Relaxed surfaces of GeBr2 (Fd-3m)

Miller indices refer to the conventional cell with roughly a = 11.4 Å. A slab's termination, or an adsorbate's site, needn't be the most stable one. Unless it was free, the lattice is the bulk crystal's, which may come from another functional.

A (100) slab (16 Br and 8 Ge atoms), relaxed in r2SCAN with the first 12 atoms held:
24
Lattice="8.0548 0 0 0 8.0548 0 0 0 22.4909" pbc="T T F"
Br 2.014 2.047 9.798
Br 6.041 2.047 9.845
Ge 0 4.027 9.822
Ge 4.027 4.027 9.822
Br 2.014 6.008 9.798
Br 6.041 6.008 9.845
Br 4.061 4.027 12.646
Br 8.021 4.027 12.646
Br 4.061 0 12.693
Br 8.021 0 12.693
Ge 6.041 2.014 12.669
Ge 6.041 6.041 12.669
Ge 2.014 1.865 7.189
Br 4.068 4.027 7.155
Br 8.015 4.027 7.155
Ge 2.014 6.19 7.189
Br 0.145 0 7.27
Br 3.883 0 7.27
Br 2.014 1.869 15.221
Br 2.014 6.186 15.221
Ge 0.149 0 15.302
Ge 3.879 0 15.302
Br 6.041 2.054 15.336
Br 6.041 6.001 15.336

A (111) slab (32 Br and 16 Ge atoms), relaxed in r2SCAN with the first 18 atoms held:
48
Lattice="8.0548 0 0 0 13.9513 0 0 0 27.0534" pbc="T T F"
Br 2.014 5.813 11.841
Br 6.041 12.789 11.841
Br 4.061 2.345 11.869
Br 8.021 2.345 11.869
Br 6.041 5.774 11.869
Br 0.034 9.32 11.869
Br 3.994 9.32 11.869
Br 2.014 12.75 11.869
Ge 6.041 3.488 13.527
Ge 2.014 10.463 13.527
Br 2.014 1.163 15.212
Br 6.041 1.201 15.185
Br 4.061 4.631 15.185
Br 8.021 4.631 15.185
Br 6.041 8.138 15.212
Br 2.014 8.177 15.185
Br 0.034 11.607 15.185
Br 3.994 11.607 15.185
Ge 2.014 5.734 7.153
Br 0.141 6.86 8.337
Br 3.886 6.86 8.337
Br 2.014 3.543 8.531
Br 6.041 3.453 8.627
Br 2.014 10.438 8.599
Br 4.1 13.927 8.553
Br 7.982 13.927 8.553
Br 6.041 10.55 8.663
Ge 6.041 1.019 9.94
Ge 4.138 11.755 10.1
Ge 7.944 11.755 10.1
Ge 2.014 8.407 10.33
Ge 4.043 4.519 10.412
Ge 8.039 4.519 10.412
Ge 0.015 9.432 16.641
Ge 4.012 9.432 16.641
Ge 6.041 5.544 16.723
Ge 0.111 2.196 16.953
Ge 3.917 2.196 16.953
Ge 2.014 12.932 17.113
Br 2.014 3.402 18.39
Br 2.014 10.498 18.427
Br 0.072 0.024 18.5
Br 3.955 0.024 18.5
Br 6.041 3.514 18.455
Br 6.041 10.408 18.522
Br 4.168 7.092 18.716
Br 7.914 7.092 18.716
Ge 6.041 8.217 19.9

A (110) slab (24 Br and 12 Ge atoms), relaxed in r2SCAN with the first 18 atoms held:
36
Lattice="8.0548 0 0 0 11.3912 0 0 0 25.9822" pbc="T T F"
Br 2.014 5.719 10.944
Br 6.041 5.672 10.944
Br 6.041 0.024 11.011
Ge 6.041 2.848 10.977
Ge 2.014 8.543 10.977
Br 2.014 11.367 11.011
Ge 0 0 12.991
Ge 4.027 0 12.991
Br 4.061 2.824 12.991
Br 8.021 2.824 12.991
Br 0.034 8.567 12.991
Br 3.994 8.567 12.991
Br 6.041 0.024 14.971
Ge 6.041 2.848 15.005
Br 2.014 5.719 15.038
Br 6.041 5.672 15.038
Ge 2.014 8.543 15.005
Br 2.014 11.367 14.971
Br 6.041 5.359 6.821
Ge 6.041 2.86 7.103
Br 2.014 5.86 7.053
Br 4.179 2.659 8.785
Br 7.903 2.659 8.785
Ge 0.122 5.931 8.938
Ge 3.905 5.931 8.938
Br 0.015 8.448 9.018
Br 4.012 8.448 9.018
Ge 0.122 5.931 17.045
Ge 3.905 5.931 17.045
Br 0.015 8.448 16.965
Br 4.012 8.448 16.965
Br 4.179 2.659 17.197
Br 7.903 2.659 17.197
Ge 6.041 2.86 18.879
Br 2.014 5.86 18.929
Br 6.041 5.359 19.161

A (210) slab (40 Br and 20 Ge atoms), relaxed in r2SCAN with the first 24 atoms held:
60
Lattice="11.3912 0 0 -5.6956 12.7357 0 0 0 25.4259" pbc="T T F"
Br 8.567 1.242 10.813
Ge 0 1.274 10.803
Br 2.824 1.305 10.792
Ge -2.848 7.641 10.803
Br -0.024 7.631 10.771
Br 5.719 7.652 10.834
Br 0.024 3.81 12.044
Ge 2.848 3.821 12.076
Br 5.672 3.831 12.108
Br -2.872 10.157 12.087
Br 2.872 10.22 12.066
Ge 5.696 10.189 12.076
Ge 8.543 0 13.35
Ge 5.696 6.368 13.35
Br 8.52 6.4 13.339
Br 5.672 12.725 13.318
Br 5.719 0.011 13.382
Br 2.872 6.336 13.36
Ge 5.696 2.547 14.623
Br 8.52 2.515 14.634
Br 2.872 2.579 14.613
Ge -2.848 8.915 14.623
Br 5.719 8.904 14.591
Br -0.024 8.926 14.655
Br 0.359 6.356 7.099
Br 2.768 12.693 7.083
Br 5.648 6.231 7.197
Ge 8.015 6.271 7.201
Ge 0.217 12.575 7.193
Br -2.968 12.654 7.264
Br 5.703 2.176 8.033
Ge 2.943 2.117 8.235
Br -3.058 8.642 8.205
Br 0.014 2.532 8.289
Ge 0.288 8.599 8.34
Br 2.775 8.836 8.441
Ge 0.175 4.955 9.472
Br 8.387 5.14 9.52
Ge 2.896 11.444 9.528
Br 0.072 11.591 9.535
Br 5.675 11.469 9.557
Br 2.759 5.112 9.658
Br 2.759 11.444 15.768
Br 0.072 4.965 15.891
Ge 2.896 5.112 15.898
Br 5.675 5.088 15.869
Br -3.004 11.416 15.906
Ge 0.175 11.601 15.954
Br 2.775 7.72 16.985
Br 5.71 1.288 17.137
Ge 0.288 7.958 17.086
Ge 8.639 1.703 17.191
Br -3.058 7.914 17.221
Br 0.007 1.645 17.393
Br 8.423 3.902 18.162
Ge 0.217 3.981 18.233
Ge -3.376 10.286 18.225
Br 5.648 10.326 18.229
Br 2.768 3.863 18.343
Br 0.359 10.2 18.327
